Relaxed structures: P42/nmc Nb4O5(100) on F-43m ZnSe(110)

2 cells of Nb4O5(100) on 3 of ZnSe(110), with [010] along [1-1-2]; the film is strained by +4.0% and +1.8% in the plane and −2.3% along its normal. The learned potential PET-MAD placed the film on the substrate, for up to three pairs of terminations. DFT then relaxed up to 6 Å on each side of the interface, with the rest of the substrate held and the rest of the film rigid, and the same atoms of each slab alone.

The interface (32 Nb, 40 O, 30 Se and 30 Zn atoms), relaxed in r2SCAN+rVV10:
132
Lattice="3.9914 5.6447 0 -7.9828 5.6447 0 0 0 44.8" pbc="T T F"
Se -3.995 4.356 6.763
Se -0.003 4.356 6.763
Se -3.995 10.001 6.763
Zn -2 3.236 7.395
Zn 1.991 3.236 7.395
Zn -2 8.88 7.395
Zn -3.991 5.633 8.831
Zn 0.001 5.633 8.831
Zn -3.991 11.277 8.831
Se -5.988 7.052 8.933
Se -1.996 7.052 8.933
Se 1.995 7.052 8.933
Zn -1.994 2.833 10.931
Zn 1.997 2.833 10.931
Se -3.991 4.252 10.888
Se 0 4.252 10.888
Zn -1.994 8.478 10.931
Se -3.991 9.897 10.888
Zn 0 0 12.901
Se -1.996 1.411 12.901
Zn -3.991 5.645 12.901
Zn 0 5.645 12.901
Se -5.987 7.056 12.901
Se -1.996 7.056 12.901
Zn -1.996 2.822 14.897
Zn 1.996 2.822 14.897
Se -3.991 4.234 14.897
Se 0 4.234 14.897
Zn -1.996 8.467 14.897
Se -3.991 9.878 14.897
Zn 0 0 16.892
Se -1.996 1.411 16.892
Zn -3.991 5.645 16.892
Zn 0 5.645 16.892
Se -5.987 7.056 16.892
Se -1.996 7.056 16.892
Zn -1.996 2.822 18.888
Zn 1.996 2.822 18.888
Se -3.991 4.234 18.888
Se 0 4.234 18.888
Zn -1.996 8.467 18.888
Se -3.991 9.878 18.888
Zn 0.019 5.705 20.828
Se -6.014 6.991 20.804
Se -2.022 7.013 20.82
Zn -4.014 5.598 20.925
Se -1.989 1.457 20.968
Zn -4.026 11.237 20.951
Zn 1.969 2.933 22.612
Zn -2 8.476 22.7
Se -0.05 4.282 22.785
Zn -2.048 2.852 23.029
Se -4.051 4.304 22.995
Se -4.02 9.834 22.973
Se -6.485 7.089 24.504
Zn 0.236 5.467 24.864
Se -1.773 7.245 24.925
Se -2.065 1.537 25.183
Zn -4.818 5.458 25.234
Zn -2.804 9.419 25.392
O -0.712 4.252 26.049
O -4.456 9.348 26.506
Nb 0.143 0.322 26.588
Nb -3.821 3.09 26.659
Nb -2.304 5.186 26.684
Nb -6.043 8.084 26.78
Nb -0.984 2.787 27.798
Nb -5.079 5.547 27.925
O 2.595 6.255 27.913
O -3.136 6.592 27.948
O -1.411 9.072 27.931
O 0.93 3.784 27.969
O -3.083 2.326 28.405
O -7.116 5.172 28.395
O -1.322 4.81 28.498
Nb 0.573 5.846 28.543
Nb -3.404 8.64 28.513
O -5.327 7.577 28.608
O -0.362 2.294 29.668
O -4.259 5.044 29.767
Nb 3.342 5.582 29.803
Nb -2.229 6.162 29.826
Nb -0.643 8.394 29.812
Nb 1.78 3.35 29.851
O -3.121 2.412 31.191
O -1.382 4.871 31.206
O -7.11 5.235 31.181
Nb 0.574 5.883 31.156
O -5.362 7.694 31.224
Nb -3.407 8.697 31.173
Nb -1.108 2.832 31.704
O 0.846 3.851 31.667
Nb -5.099 5.654 31.704
O 2.573 6.288 31.669
O -3.146 6.673 31.667
O -1.418 9.111 31.669
Nb 0.11 0.261 33.055
Nb 1.71 2.538 33.054
Nb -3.881 3.084 33.055
Nb -2.281 5.36 33.054
O -0.324 6.511 33.055
O -4.316 9.334 33.055
Nb -1.117 2.836 34.357
Nb -5.108 5.658 34.357
O 0.856 3.814 34.47
O 2.61 6.288 34.468
O -3.135 6.636 34.47
O -1.381 9.111 34.468
O -3.11 2.389 34.885
O -1.364 4.863 34.883
O -7.101 5.212 34.885
Nb 0.606 5.851 34.939
O -5.356 7.685 34.883
Nb -3.385 8.673 34.939
O -0.124 2.131 36.228
O -4.115 4.954 36.228
Nb 1.798 3.314 36.354
Nb 3.395 5.569 36.353
Nb -2.193 6.136 36.354
Nb -0.597 8.392 36.353
Nb 0.607 5.849 37.526
Nb -3.385 8.671 37.526
O -3.082 2.467 37.647
O -1.429 4.801 37.642
O -7.073 5.289 37.647
O -5.42 7.623 37.642
Nb -1.114 2.828 37.708
Nb -5.106 5.65 37.708
O 0.7 3.797 38.035
O 2.569 6.442 38.038
O -3.292 6.62 38.035
O -1.422 9.264 38.038

The strained slab of P42/nmc Nb4O5(100) alone (32 Nb and 40 O atoms), relaxed in r2SCAN+rVV10:
72
Lattice="3.9914 5.6447 0 -7.9828 5.6447 0 0 0 25.6" pbc="T T F"
O -1.821 3.259 6.905
O -4.431 9.459 7.046
Nb -3.851 3.317 7.392
Nb -2.484 5.184 7.432
Nb -7.537 5.792 7.404
Nb -5.922 8.31 7.57
O 0.789 3.768 8.545
O 2.625 6.201 8.538
Nb -0.969 2.575 8.639
Nb -5.145 5.629 8.623
O -3.17 6.671 8.581
O -1.425 9.089 8.648
O -3.104 2.277 9.099
O -1.347 4.798 9.138
Nb 0.514 5.845 9.239
O -7.095 5.193 9.29
O -5.285 7.632 9.313
Nb -3.383 8.679 9.254
O -0.339 2.231 10.429
O -4.257 5.008 10.51
Nb 3.29 5.524 10.55
Nb -2.273 6.133 10.513
Nb -0.663 8.393 10.521
Nb 1.774 3.349 10.565
Nb 0.519 5.859 11.85
O -3.154 2.38 11.896
O -1.422 4.85 11.902
O -7.155 5.196 11.923
O -5.389 7.683 11.932
Nb -3.425 8.665 11.906
Nb -1.14 2.806 12.42
O 0.813 3.826 12.384
Nb -5.132 5.629 12.42
O 2.541 6.263 12.386
O -3.178 6.648 12.384
O -1.45 9.086 12.386
Nb 0.078 0.236 13.771
Nb 1.678 2.513 13.771
Nb -3.913 3.059 13.771
Nb -2.314 5.335 13.771
O -0.357 6.486 13.772
O -4.348 9.309 13.772
Nb -1.149 2.811 15.074
Nb -5.141 5.633 15.074
O 0.824 3.789 15.187
O 2.578 6.263 15.184
O -3.167 6.611 15.187
O -1.414 9.085 15.184
O -3.142 2.364 15.602
O -1.397 4.838 15.599
O -7.133 5.186 15.602
O -5.388 7.66 15.599
Nb 0.574 5.826 15.656
Nb -3.418 8.648 15.656
O -0.156 2.106 16.944
O -4.148 4.928 16.944
Nb 1.766 3.289 17.07
Nb 3.362 5.544 17.07
Nb -2.226 6.111 17.07
Nb -0.629 8.366 17.07
Nb 0.574 5.824 18.243
Nb -3.417 8.646 18.243
O -3.114 2.442 18.364
Nb -1.147 2.803 18.425
O -1.461 4.776 18.359
O -7.106 5.264 18.364
Nb -5.138 5.625 18.425
O -5.453 7.598 18.359
O 0.667 3.772 18.752
O 2.537 6.417 18.754
O -3.324 6.595 18.752
O -1.455 9.239 18.754

The interface (32 Nb, 40 O, 30 Se and 30 Zn atoms), relaxed in r2SCAN+rVV10:
132
Lattice="3.9914 5.6447 0 -7.9828 5.6447 0 0 0 46.08" pbc="T T F"
Se -3.995 4.356 6.877
Se -0.003 4.356 6.877
Se -3.995 10.001 6.877
Zn -2 3.236 7.509
Zn 1.991 3.236 7.509
Zn -2 8.88 7.509
Zn -3.991 5.633 8.945
Zn 0.001 5.633 8.945
Zn -3.991 11.277 8.945
Se -5.988 7.052 9.047
Se -1.996 7.052 9.047
Se 1.995 7.052 9.047
Zn -1.994 2.833 11.045
Zn 1.997 2.833 11.045
Se -3.991 4.252 11.001
Se 0 4.252 11.001
Zn -1.994 8.478 11.045
Se -3.991 9.897 11.001
Zn 0 0 13.015
Se -1.996 1.411 13.015
Zn -3.991 5.645 13.015
Zn 0 5.645 13.015
Se -5.987 7.056 13.015
Se -1.996 7.056 13.015
Zn -1.996 2.822 15.011
Zn 1.996 2.822 15.011
Se -3.991 4.234 15.011
Se 0 4.234 15.011
Zn -1.996 8.467 15.011
Se -3.991 9.878 15.011
Zn 0 0 17.006
Se -1.996 1.411 17.006
Zn -3.991 5.645 17.006
Zn 0 5.645 17.006
Se -5.987 7.056 17.006
Se -1.996 7.056 17.006
Zn -1.996 2.822 19.002
Zn 1.996 2.822 19.002
Se -3.991 4.234 19.002
Se 0 4.234 19.002
Zn -1.996 8.467 19.002
Se -3.991 9.878 19.002
Se -1.989 1.44 21.013
Zn -4.008 5.596 21.039
Zn -7.969 5.651 21.025
Zn -0.006 5.691 20.952
Se -5.955 7.052 20.96
Se -2.04 7.057 21.025
Se 0.076 4.157 22.855
Zn -5.824 8.539 22.861
Zn -2.046 2.893 23.003
Se -4.113 4.194 23.059
Zn -2.087 8.442 23.064
Se -3.941 10.054 23.146
Zn 0.262 5.891 24.443
Se -2.019 6.591 24.768
Se -5.806 7.316 24.921
Zn -0.002 0.526 24.997
Se -2.077 1.751 25.11
Zn -4.223 5.471 25.175
O -3.752 4.92 26.991
O 0.285 2.074 27.249
O 2.473 5.098 27.178
O -1.434 8.096 27.243
Nb -1.725 5.954 27.332
Nb -5.763 8.671 27.414
Nb -3.476 2.878 27.641
O -1.483 4.057 27.649
O 0.147 6.286 27.641
O -3.852 9.056 27.681
Nb -7.507 5.654 27.752
O -5.515 6.771 27.803
Nb -0.726 2.578 28.919
Nb -4.665 5.371 28.936
Nb 1.703 5.951 28.919
O -2.651 6.469 28.9
Nb -2.244 8.814 28.945
O 1.294 3.697 28.968
Nb -3.45 2.857 30.306
Nb -7.471 5.648 30.315
O -1.506 3.872 30.382
O 0.221 6.308 30.364
O -5.511 6.656 30.393
O -3.778 9.112 30.383
O 0.227 2.058 30.789
O -3.736 4.883 30.808
O 2.489 5.244 30.796
O -1.484 8.071 30.801
Nb -1.769 5.885 30.916
Nb -5.768 8.686 30.905
O -2.555 2.197 32.21
Nb -0.61 3.346 32.21
O -6.547 5.019 32.21
Nb 1.003 5.613 32.21
Nb -4.602 6.168 32.21
Nb -2.989 8.435 32.21
O 0.262 2.032 33.597
O -3.729 4.854 33.597
O 2.531 5.235 33.597
Nb -1.778 5.878 33.56
O -1.461 8.057 33.597
Nb -5.769 8.7 33.56
Nb -3.456 2.833 34.108
O -1.498 3.84 34.057
Nb -7.447 5.655 34.108
O 0.24 6.292 34.056
O -5.489 6.662 34.057
O -3.752 9.115 34.056
Nb -0.651 2.522 35.419
Nb -4.642 5.344 35.419
Nb 1.758 5.93 35.421
Nb -2.233 8.752 35.421
O 1.467 3.584 35.54
O -2.524 6.406 35.54
Nb -3.463 2.842 36.688
Nb -7.455 5.665 36.688
O -1.555 3.872 36.81
O 0.179 6.342 36.807
O -5.546 6.694 36.81
O -3.813 9.165 36.807
O 0.256 2.056 37.333
O -3.735 4.878 37.333
O 2.508 5.216 37.355
O -1.483 8.039 37.355
Nb 2.103 3.109 37.462
Nb -1.888 5.931 37.462
Nb -0.736 3.31 38.547
Nb 1.041 5.83 38.513
Nb -4.727 6.133 38.547
Nb -2.951 8.652 38.513
O -2.002 1.829 39.156
O -5.993 4.651 39.156

The strained slab of P42/nmc Nb4O5(100) alone (32 Nb and 40 O atoms), relaxed in r2SCAN+rVV10:
72
Lattice="3.9914 5.6447 0 -7.9828 5.6447 0 0 0 25.6" pbc="T T F"
O 0.389 2.163 6.863
O -3.603 4.986 6.862
O 2.472 5.109 6.862
O -1.519 7.932 6.862
Nb 2.177 3.109 7.317
O -1.52 3.936 7.279
Nb -1.815 5.931 7.315
O 0.165 6.319 7.28
O -5.512 6.758 7.279
O -3.826 9.141 7.28
Nb -3.516 2.901 7.35
Nb -7.507 5.723 7.351
Nb -0.719 2.616 8.531
Nb -4.71 5.439 8.531
Nb 1.676 6.003 8.531
Nb -2.315 8.825 8.531
O 1.071 3.891 8.694
O -2.92 6.713 8.694
Nb -3.515 2.901 9.947
Nb -7.506 5.723 9.947
O -1.518 3.886 10.002
O 0.216 6.333 10.004
O -5.509 6.708 10.002
O -3.776 9.155 10.004
O 0.224 2.102 10.414
O -3.767 4.925 10.414
O 2.477 5.285 10.413
O -1.514 8.107 10.413
Nb -1.771 5.901 10.471
Nb -5.762 8.723 10.471
O -2.569 2.235 11.817
Nb -0.623 3.384 11.817
O -6.56 5.058 11.817
Nb 0.989 5.651 11.817
Nb -4.615 6.206 11.817
Nb -3.002 8.473 11.817
O 0.249 2.07 13.204
O -3.742 4.893 13.204
O 2.517 5.273 13.204
Nb -1.791 5.916 13.167
O -1.474 8.096 13.204
Nb -5.783 8.739 13.167
Nb -3.469 2.871 13.715
O -1.511 3.878 13.664
Nb -7.461 5.693 13.715
O 0.226 6.331 13.663
O -5.503 6.7 13.664
O -3.765 9.153 13.663
Nb -0.664 2.56 15.026
Nb -4.655 5.382 15.026
Nb 1.745 5.968 15.028
Nb -2.247 8.79 15.028
O 1.454 3.622 15.147
O -2.538 6.445 15.147
Nb -3.477 2.881 16.295
Nb -7.468 5.703 16.295
O -1.568 3.91 16.417
O 0.165 6.381 16.414
O -5.56 6.733 16.417
O -3.826 9.203 16.414
O 0.243 2.094 16.94
O -3.749 4.916 16.94
O 2.495 5.255 16.962
O -1.496 8.077 16.962
Nb 2.09 3.147 17.07
Nb -1.902 5.97 17.07
Nb 1.028 5.868 18.12
Nb -2.964 8.69 18.12
Nb -0.749 3.349 18.154
Nb -4.741 6.171 18.154
O -2.015 1.867 18.763
O -6.007 4.689 18.763

The interface (32 Nb, 40 O, 30 Se and 30 Zn atoms), relaxed in r2SCAN+rVV10:
132
Lattice="3.9914 5.6447 0 -7.9828 5.6447 0 0 0 46.08" pbc="T T F"
Se -3.995 4.356 6.816
Se -0.003 4.356 6.816
Se -3.995 10.001 6.816
Zn -2 3.236 7.449
Zn 1.991 3.236 7.449
Zn -2 8.88 7.449
Zn -3.991 5.633 8.885
Zn 0.001 5.633 8.885
Zn -3.991 11.277 8.885
Se -5.988 7.052 8.986
Se -1.996 7.052 8.986
Se 1.995 7.052 8.986
Se -3.991 4.252 10.941
Se 0 4.252 10.941
Se -3.991 9.897 10.941
Zn -1.994 2.833 10.985
Zn 1.997 2.833 10.985
Zn -1.994 8.478 10.985
Zn 0 0 12.954
Se -1.996 1.411 12.954
Zn -3.991 5.645 12.954
Zn 0 5.645 12.954
Se -5.987 7.056 12.954
Se -1.996 7.056 12.954
Zn -1.996 2.822 14.95
Zn 1.996 2.822 14.95
Se -3.991 4.234 14.95
Se 0 4.234 14.95
Zn -1.996 8.467 14.95
Se -3.991 9.878 14.95
Zn 0 0 16.946
Se -1.996 1.411 16.946
Zn -3.991 5.645 16.946
Zn 0 5.645 16.946
Se -5.987 7.056 16.946
Se -1.996 7.056 16.946
Zn -1.996 2.822 18.941
Zn 1.996 2.822 18.941
Se -3.991 4.234 18.941
Se 0 4.234 18.941
Zn -1.996 8.467 18.941
Se -3.991 9.878 18.941
Se 2.014 7.003 20.815
Zn -4.01 5.697 20.891
Zn -0.008 5.665 20.935
Se -6.033 7.032 20.95
Se -1.992 7.09 21.004
Zn -3.99 11.175 21.039
Zn -2.077 3.033 22.568
Se 0.011 4.148 22.872
Se -4.08 4.359 22.921
Zn -6.007 8.373 22.981
Zn -1.957 8.4 23.122
Se -4.007 9.791 23.093
Se 1.754 7.039 24.255
Zn -4.025 5.965 24.782
Zn 0.062 5.354 24.956
Zn 3.5 5.652 25.12
Se -1.797 6.87 25.095
Se -6.158 7.212 25.236
O -4.47 4.798 26.345
O -0.802 3.033 26.731
O 0.995 5.613 26.696
Nb -2.416 1.974 26.783
Nb -6.534 4.987 26.758
O -2.934 8.771 26.844
Nb 0.4 2.138 27.897
Nb -1.753 7.763 27.888
Nb 2.487 5.337 27.966
O 1.989 3.23 28.133
Nb -3.805 4.645 28.098
O -2.144 5.861 28.155
O -0.641 3.164 29.418
Nb -6.606 5.069 29.36
O -4.6 5.994 29.444
O -2.947 8.435 29.407
Nb -2.683 2.085 29.475
O 1.044 5.588 29.485
O -0.706 7.343 29.804
Nb -0.959 5.166 29.933
O -6.847 7.065 29.852
Nb -4.944 8.082 29.9
O -4.604 10.274 29.856
O -2.962 4.073 29.978
O -1.63 1.48 31.218
O -5.671 4.293 31.23
Nb 0.242 2.662 31.262
Nb 1.866 4.924 31.278
Nb -3.757 5.478 31.291
Nb -2.146 7.778 31.258
O -2.886 4.182 32.648
Nb -0.932 5.208 32.613
O -6.878 7.005 32.648
O -0.616 7.39 32.647
Nb -4.924 8.031 32.613
O -4.608 10.212 32.647
O -0.647 3.173 33.117
O 1.08 5.611 33.119
O -4.639 5.995 33.117
O -2.911 8.433 33.119
Nb -2.601 2.154 33.153
Nb -6.593 4.976 33.153
Nb 0.216 1.872 34.493
Nb -3.776 4.694 34.493
Nb 2.598 5.237 34.494
O -1.838 5.849 34.499
Nb -1.393 8.059 34.494
O -5.83 8.672 34.499
Nb -2.554 2.121 35.852
O -0.665 3.175 35.86
Nb -6.545 4.943 35.852
O 1.074 5.632 35.858
O -4.656 5.997 35.86
O -2.917 8.454 35.858
O -2.882 4.182 36.352
Nb -0.916 5.202 36.375
O -6.874 7.004 36.352
O -0.617 7.395 36.353
Nb -4.907 8.024 36.375
O -4.609 10.217 36.353
O -1.465 1.347 37.738
Nb 0.23 2.524 37.746
O -5.457 4.17 37.738
Nb 1.968 4.99 37.746
Nb -3.762 5.346 37.746
Nb -2.024 7.813 37.746
Nb -1.155 5.375 38.999
Nb -5.146 8.198 38.999
O 1.136 1.741 39.293
O 3.005 4.421 39.312
O -2.855 4.563 39.293
O -0.987 7.243 39.312

The strained slab of P42/nmc Nb4O5(100) alone (32 Nb and 40 O atoms), relaxed in r2SCAN+rVV10:
72
Lattice="3.9914 5.6447 0 -7.9828 5.6447 0 0 0 25.92" pbc="T T F"
O -0.727 2.638 6.622
O -4.719 5.461 6.622
O 1.266 5.459 6.622
O -2.726 8.281 6.623
Nb -2.4 1.703 6.801
Nb -6.391 4.525 6.8
Nb 0.142 1.766 8.107
O 1.835 2.942 8.143
Nb -3.849 4.588 8.107
Nb 2.378 4.928 8.107
O -2.156 5.764 8.143
Nb -1.613 7.751 8.107
Nb -2.707 1.92 9.4
Nb -6.698 4.743 9.401
O -0.743 2.941 9.496
O 0.976 5.372 9.496
O -4.734 5.763 9.496
O -3.015 8.195 9.496
O -2.962 3.956 9.987
Nb -1.063 4.991 9.989
O -6.954 6.778 9.988
O -0.721 7.127 9.987
Nb -5.054 7.813 9.989
O -4.712 9.949 9.987
O -1.757 1.247 11.326
Nb 0.141 2.416 11.346
O -5.749 4.07 11.325
Nb 1.766 4.714 11.346
Nb -3.851 5.238 11.346
Nb -2.226 7.537 11.346
O -2.979 3.941 12.725
Nb -1.026 4.967 12.69
O -6.971 6.763 12.725
O -0.71 7.148 12.724
Nb -5.017 7.789 12.69
O -4.701 9.971 12.724
Nb -2.694 1.912 13.231
O -0.741 2.932 13.194
Nb -6.686 4.734 13.231
O 0.987 5.369 13.196
O -4.732 5.754 13.194
O -3.004 8.191 13.196
Nb 0.122 1.63 14.57
Nb -3.869 4.452 14.57
Nb 2.505 4.995 14.571
O -1.932 5.608 14.576
Nb -1.487 7.817 14.571
O -5.923 8.43 14.576
Nb -2.647 1.879 15.929
O -0.758 2.933 15.937
Nb -6.639 4.701 15.929
O 0.981 5.39 15.935
O -4.749 5.755 15.937
O -3.01 8.212 15.935
O -2.976 3.94 16.429
O -6.967 6.763 16.429
O -0.71 7.153 16.43
O -4.702 9.976 16.43
Nb -1.009 4.96 16.452
Nb -5 7.783 16.452
O -1.558 1.105 17.815
Nb 0.136 2.282 17.823
O -5.55 3.928 17.815
Nb 1.875 4.749 17.824
Nb -3.855 5.104 17.823
Nb -2.117 7.571 17.824
Nb -1.248 5.134 19.076
Nb -5.24 7.956 19.076
O 1.043 1.499 19.371
O 2.912 4.179 19.389
O -2.949 4.321 19.371
O -1.08 7.001 19.389
